Relaxed surfaces of Hf3KN4 (R-3m)

Miller indices refer to the conventional cell with roughly a = 3.2 Å, c = 35.2 Å. A slab's termination, or an adsorbate's site, needn't be the most stable one. Unless it was free, the lattice is the bulk crystal's, which may come from another functional.

A (0001) slab (6 Hf, 2 K and 8 N atoms), relaxed in r2SCAN+rVV10:
16
Lattice="3.229 0 0 0 5.5928 0 0 0 27.1995" pbc="T T F"
K 0 5.529 7.867
N 1.614 0.909 9.897
N 0 3.757 9.946
Hf 0 1.882 10.803
Hf 1.614 4.655 10.879
N 0 0.008 12.343
N 1.614 2.786 12.321
Hf 1.614 0.932 13.6
Hf 0 3.729 13.6
N 0 1.856 14.857
N 1.614 4.671 14.879
Hf 1.614 2.802 16.321
Hf 0 5.575 16.397
N 1.614 0.956 17.303
N 0 3.7 17.254
K 0 1.928 19.332
